Relaxed crystal structures

MgZnSi2O6 (C2/c), relaxed in r2SCAN:
{"group": "C2/c", "cell": {"a": 9.681, "b": 9.085, "c": 5.281, "beta": 110.6}, "sites": [["Zn", "4e", 0, 0.2386, 0.25], ["Mg", "4e", 0, 0.8994, 0.25], ["Si", "8f", 0.303, 0.0855, 0.2694], ["O", "8f", 0.1232, 0.0832, 0.1501], ["O", "8f", 0.38, 0.2426, 0.3727], ["O", "8f", 0.3577, 0.0268, 0.028]]}

ZnBeSiO4 (I212121), relaxed in r2SCAN:
{"group": "I2_12_12_1", "cell": {"a": 6.378, "b": 6.519, "c": 6.43}, "sites": [["Zn", "4a", 0.383, 0, 0.25], ["Be", "4b", 0.25, 0.3975, 0], ["Si", "4c", 0, 0.75, 0.1533], ["O", "8d", 0.2128, 0.755, 0.297], ["O", "8d", 0.0367, 0.5481, 0.0048]]}

Li2ZnSiO4 (C2221), relaxed in r2SCAN:
{"group": "C222_1", "cell": {"a": 7.243, "b": 7.484, "c": 6.225}, "sites": [["Li", "4a", 0.8175, 0, 0], ["Li", "4b", 0, 0.3141, 0.25], ["Zn", "4b", 0, 0.6791, 0.25], ["Si", "4a", 0.1751, 0, 0], ["O", "8c", 0.3022, 1.0011, 0.7832], ["O", "8c", 0.0359, 0.8273, -0.0001]]}

Li2ZnSiO4 (I-4), relaxed in r2SCAN:
{"group": "I-4", "cell": {"a": 4.398, "c": 8.405}, "sites": [["Li", "2b", 0, 0, 0.5], ["Li", "2d", 0, 0.5, 0.75], ["Zn", "2c", 0, 0.5, 0.25], ["Si", "2a", 0, 0, 0], ["O", "8g", 0.2167, 0.2152, 0.1119]]}
